Relaxed point defects in GeSeS (P21/c)

Each is one defect in a periodic cell, named by the atoms that it adds and removes. Nearby atoms may have rearranged, and its site needn't be the most stable one. Unless it was free, the lattice is the bulk crystal's, which may come from another functional.

Sb in place of one Ge atom (Ge15S16SbSe16, charge -1), loosely relaxed in r2SCAN+rVV10:
48
Lattice="5.0527 -8.4345 6.0115 5.0527 8.4345 6.0115 -2.3062 0 11.754" pbc="T T T"
S 1.5 1.348 3.365
Ge 4.355 -1.147 5.25
Se 3.457 0.968 5.894
S 3.408 5.36 5.857
S 3.498 -3.049 6.055
Se 0.434 -0.845 6.056
Sb 5.049 -7.267 7.225
Ge 3.879 5.377 8.031
Ge 3.958 -3.059 8.248
Se 2.92 3.32 8.771
S 2.858 -1.245 8.939
S 6.052 1.13 8.911
Se 6.065 5.068 8.908
Se 3.163 -5.179 8.969
S -0.296 1.168 8.977
Se 6.146 -3.204 9.146
Ge 5.108 3.015 9.645
Ge 5.391 -5.334 9.959
Ge 3.369 7.317 11.046
Ge 3.144 -1.219 11.154
Se 8.174 0.826 11.283
S 2.471 5.385 11.685
Se 2.274 0.885 11.835
S 2.182 -3.08 11.895
Se 5.374 -0.986 11.903
S 5.421 3.024 11.853
Se -0.993 -0.916 11.962
S 5.393 -5.233 12.189
Ge 4.517 1.117 12.585
Ge 4.524 -7.204 12.773
Ge 2.863 5.34 13.891
Ge 2.57 -3.08 14.101
Se 1.859 3.314 14.585
Se 1.632 -5.144 14.806
S 1.629 -1.184 14.816
S 8.104 -1.107 14.827
S 4.936 1.101 14.778
Se 5.041 5.034 14.794
Se 4.736 -3.315 15.039
Ge 4.028 3.004 15.501
Ge 3.796 -5.396 15.778
S 4.32 3.059 17.707
Se 4.276 -0.886 17.768
Se 7.445 0.939 17.751
S 4.137 -5.43 17.942
Ge 3.356 1.192 18.482
S 6.968 -1.232 20.603
Ge 7.068 -1.159 22.832

Sb in place of one Ge atom (Ge15S16SbSe16, atomic moments summing to 0.7 μB), loosely relaxed in r2SCAN+rVV10:
48
Lattice="5.0527 -8.4345 6.0115 5.0527 8.4345 6.0115 -2.3062 0 11.754" pbc="T T T"
S 1.373 1.311 3.283
Ge 4.363 -1.175 5.245
S 3.441 5.327 5.896
S 3.499 -3.085 6.017
Se 0.437 -0.854 6.038
Se 3.448 0.903 5.958
Sb 5.22 -7.187 7.099
Ge 3.868 5.392 8.085
Ge 3.932 -3.08 8.207
Se 2.891 3.35 8.823
Se 3.152 -5.239 8.893
S 2.842 -1.273 8.917
S 6 1.136 8.93
S -0.249 1.179 8.96
Se 6.057 5.077 8.951
Se 6.123 -3.227 9.111
Ge 5.088 3.03 9.668
Ge 5.321 -5.316 9.941
Ge 3.163 -1.217 11.125
Ge 3.352 7.318 11.06
Se 8.179 0.796 11.491
S 2.442 5.397 11.727
Se 2.284 0.882 11.809
S 2.202 -3.082 11.871
Se 5.384 -0.978 11.907
Se -0.95 -0.893 11.95
S 5.433 3.024 11.872
S 5.429 -5.265 12.153
Ge 4.513 1.124 12.595
Ge 4.531 -7.224 12.758
Ge 2.82 5.359 13.93
Ge 2.584 -3.058 14.071
Se 1.833 3.316 14.61
Se 1.665 -5.134 14.77
S 1.646 -1.173 14.808
S 8.108 -1.08 14.842
S 4.93 1.112 14.788
Se 4.991 5.062 14.84
Se 4.769 -3.286 14.975
Ge 4.007 3.006 15.514
Ge 3.847 -5.367 15.687
S 4.302 3.042 17.725
Se 4.28 -0.911 17.781
Se 7.436 0.938 17.784
S 4.213 -5.341 17.873
Ge 3.366 1.169 18.484
S 6.921 -1.206 20.665
Ge 7.074 -1.207 22.884

Sb in place of one Ge atom (Ge31S32SbSe32, charge +1), relaxed in r2SCAN+rVV10:
96
Lattice="2.3062 8.4345 -11.754 -2.3062 8.4345 11.754 12.4117 8.4345 0.2689" pbc="T T T"
Se 6.372 11.741 -8.765
S 3.343 9.606 -8.635
Se 9.495 13.569 -8.602
S 12.577 15.707 -8.604
Ge 2.359 11.544 -7.964
Ge 8.577 11.484 -7.913
Ge 6.713 15.699 -6.518
Ge 12.925 15.713 -6.394
Se 2.717 7.535 -5.796
Se 5.793 9.343 -5.82
S 2.736 11.502 -5.779
S 5.781 13.809 -5.787
S 8.931 11.489 -5.71
S 11.987 13.83 -5.663
Se 8.915 15.954 -5.664
Se 12.002 17.792 -5.703
Ge 1.777 9.602 -5.081
Ge 8.002 9.601 -4.979
Ge 6.137 13.814 -3.587
Ge 12.329 13.862 -3.463
Se 2.14 5.176 -2.896
S 5.2 7.27 -2.852
S 2.146 9.595 -2.885
Se 5.216 11.733 -2.887
S 8.349 9.59 -2.773
Se 11.432 11.754 -2.789
Se 2.101 13.58 -2.82
S 5.204 15.699 -2.847
S 8.349 18.028 -2.77
Se 11.412 20.142 -2.765
Se 8.337 13.563 -2.72
S 11.388 15.731 -2.712
Ge 1.235 3.083 -2.273
Ge 1.194 11.471 -2.146
Ge 7.417 11.478 -2.036
Ge 7.412 19.911 -2.038
Ge 5.549 7.262 -0.651
Ge 5.571 15.691 -0.649
Ge 11.694 24.027 -0.57
Ge 11.762 15.709 -0.51
S 1.614 3.171 -0.036
Se 4.63 9.341 0.049
S 1.56 11.483 0.049
Se 1.555 15.808 -0.04
Se 4.64 17.774 0.033
S 4.63 5.373 0.094
Se 1.551 7.513 0.087
Se 10.731 9.267 0.111
S 4.62 13.815 0.091
Se 7.754 7.517 0.223
S 7.787 11.473 0.167
S 10.834 13.811 0.215
Se 7.766 15.956 0.214
Se 10.838 17.784 0.187
S 7.763 19.926 0.166
S 10.79 22.178 0.234
Sb 0.649 1.152 0.775
Ge 0.627 9.594 0.783
Ge 6.827 9.601 0.91
Ge 6.843 18.037 0.904
Ge 4.987 5.392 2.298
Ge 4.983 13.818 2.296
Ge 11.199 13.819 2.412
Ge 11.181 22.23 2.444
Se 0.998 5.134 3.014
S 4.046 7.271 3.033
S 0.995 9.586 2.982
Se 4.062 11.736 2.982
Se 0.972 13.556 3.018
S 4.053 15.708 3.029
S 7.198 9.599 3.108
Se 10.304 11.705 3.1
Se 7.185 13.565 3.146
S 7.193 18.028 3.105
Se 10.26 20.156 3.137
S 10.261 15.692 3.161
Ge 0.059 11.468 3.71
Ge 6.261 11.484 3.846
Ge 4.406 15.696 5.234
Ge 10.619 15.682 5.365
Se 3.486 9.347 5.923
S 0.42 11.479 5.911
Se 0.405 7.506 5.962
S 6.623 11.488 6.047
S 3.47 13.812 5.964
Se 9.696 17.764 6.049
S 9.679 13.787 6.075
Se 6.612 15.952 6.082
Ge -0.513 9.59 6.626
Ge 5.688 9.601 6.781
Ge 3.827 13.815 8.167
Ge 10.022 13.775 8.274
S -0.148 9.607 8.838
Se 2.905 11.733 8.855
Se 6.026 13.561 9.026
S 9.071 15.669 9.001

Sb in place of one Ge atom (Ge15S16SbSe16, charge +1), loosely relaxed in HSE06:
48
Lattice="5.0527 -8.4345 6.0115 5.0527 8.4345 6.0115 -2.3062 0 11.754" pbc="T T T"
S 1.026 1.177 3.088
Ge 4.34 7.158 5.184
Ge 4.412 -1.165 5.258
Se 0.421 -0.888 5.938
S 3.494 -3.051 5.988
Se 3.49 0.888 5.974
S 3.467 5.319 6.008
Ge 5.685 1.168 6.789
Ge 3.851 -3.043 8.176
Ge 3.845 5.375 8.208
S -0.144 1.187 8.837
Se 2.934 -5.121 8.867
S 2.918 -1.177 8.922
Se 2.915 3.32 8.894
Se 6.047 -3.331 9.016
S 6.048 1.174 8.982
Se 6.034 5.102 9.039
Ge 5.107 3.037 9.726
Ge 5.091 -5.338 9.773
Ge 3.287 -1.161 11.109
Ge 3.281 7.259 11.119
Se -0.757 -1.015 11.68
Se 2.353 0.896 11.806
S 2.373 5.371 11.847
S 5.469 -5.387 11.948
S 2.353 -3.024 11.864
Se 8.464 0.803 11.939
S 5.471 3.046 11.919
Se 5.467 -0.871 11.972
Ge 4.537 -7.277 12.653
Ge 4.531 1.186 12.672
Ge 2.687 5.376 14.04
Ge 2.688 -3.001 14.058
Se 1.771 -5.086 14.714
Se 1.762 3.324 14.743
S 1.741 -1.153 14.818
Se 4.886 -3.283 14.894
S 7.975 -1.173 14.935
S 4.897 1.194 14.859
Se 4.847 5.14 14.966
Ge 3.966 -5.36 15.498
Ge 3.941 3.046 15.615
S 4.332 -5.29 17.724
Se 4.299 -0.89 17.831
Se 7.403 0.88 17.838
S 4.301 3.043 17.801
Sb 3.409 -7.284 18.539
S 6.75 -1.201 20.777

Sb in place of one Ge atom (Ge15S16SbSe16, atomic moments summing to 0.7 μB), loosely relaxed in HSE06:
48
Lattice="5.0527 -8.4345 6.0115 5.0527 8.4345 6.0115 -2.3062 0 11.754" pbc="T T T"
S 1.344 1.327 3.237
Ge 4.376 -1.18 5.259
S 3.457 5.343 5.924
S 3.514 -3.072 6.041
Se 0.439 -0.84 6.032
Se 3.456 0.886 5.952
Sb 5.24 -7.184 7.06
Ge 3.87 5.398 8.105
Ge 3.93 -3.085 8.224
Se 2.89 3.367 8.824
Se 3.148 -5.233 8.884
S 2.857 -1.283 8.941
S -0.25 1.186 8.924
S 6.004 1.154 8.913
Se 6.05 5.064 8.942
Se 6.109 -3.234 9.12
Ge 5.077 3.029 9.65
Ge 5.297 -5.318 9.914
Ge 3.174 -1.214 11.138
Ge 3.358 7.318 11.076
Se 8.192 0.786 11.507
Se 2.284 0.868 11.82
S 5.418 3 11.844
S 2.459 5.412 11.762
S 2.218 -3.06 11.903
Se 5.386 -0.957 11.898
Se -0.958 -0.859 11.965
S 5.414 -5.283 12.118
Ge 4.501 1.122 12.589
Ge 4.518 -7.226 12.734
Ge 2.821 5.359 13.956
Ge 2.596 -3.054 14.092
Se 1.84 3.315 14.61
Se 1.675 -5.119 14.78
S 1.653 -1.186 14.832
S 4.916 1.128 14.773
Se 4.99 5.042 14.828
S 8.106 -1.096 14.871
Se 4.773 -3.305 14.968
Ge 4 3.005 15.51
Ge 3.849 -5.377 15.662
Ge 2.032 7.229 16.893
S 4.296 3.031 17.711
S 4.201 -5.364 17.841
Se 4.281 -0.889 17.777
Se 7.43 0.922 17.783
Ge 3.36 1.173 18.475
S 6.919 -1.22 20.695

Sb in place of one Ge atom (Ge15S16SbSe16, charge -1), loosely relaxed in HSE06:
48
Lattice="5.0527 -8.4345 6.0115 5.0527 8.4345 6.0115 -2.3062 0 11.754" pbc="T T T"
S 1.494 1.377 3.33
Ge 4.372 -1.153 5.26
Se 3.467 0.941 5.903
S 3.426 5.368 5.881
Se 0.432 -0.825 6.05
S 3.523 -3.033 6.084
Sb 5.044 -7.257 7.202
Ge 3.88 5.388 8.047
Ge 3.958 -3.072 8.272
Se 2.913 3.345 8.769
S -0.299 1.174 8.94
S 6.039 1.153 8.887
Se 6.053 5.056 8.906
Se 3.171 -5.188 8.969
S 2.873 -1.264 8.972
Se 6.138 -3.21 9.15
Ge 5.089 3.018 9.624
Ge 5.381 -5.335 9.94
Ge 3.375 7.318 11.056
Ge 3.156 -1.214 11.176
Se 8.179 0.812 11.276
S 2.498 5.394 11.712
S 5.411 3.004 11.821
S 2.196 -3.058 11.931
Se 5.38 -0.96 11.897
Se 2.273 0.873 11.854
Se -1.026 -0.872 12.001
S 5.376 -5.246 12.161
Ge 4.507 1.122 12.576
Ge 4.508 -7.202 12.748
Ge 2.871 5.338 13.909
Ge 2.58 -3.073 14.124
Se 1.872 3.311 14.579
Se 1.638 -5.128 14.805
S 1.637 -1.191 14.837
S 8.112 -1.113 14.849
S 4.931 1.117 14.759
Se 5.045 5.014 14.779
Se 4.736 -3.337 15.036
Ge 4.026 3.004 15.487
Ge 3.79 -5.411 15.752
S 4.314 3.041 17.686
Se 4.283 -0.871 17.76
Se 7.437 0.921 17.75
S 4.112 -5.461 17.909
Ge 3.356 1.19 18.464
S 6.97 -1.255 20.634
Ge 7.067 -1.156 22.854
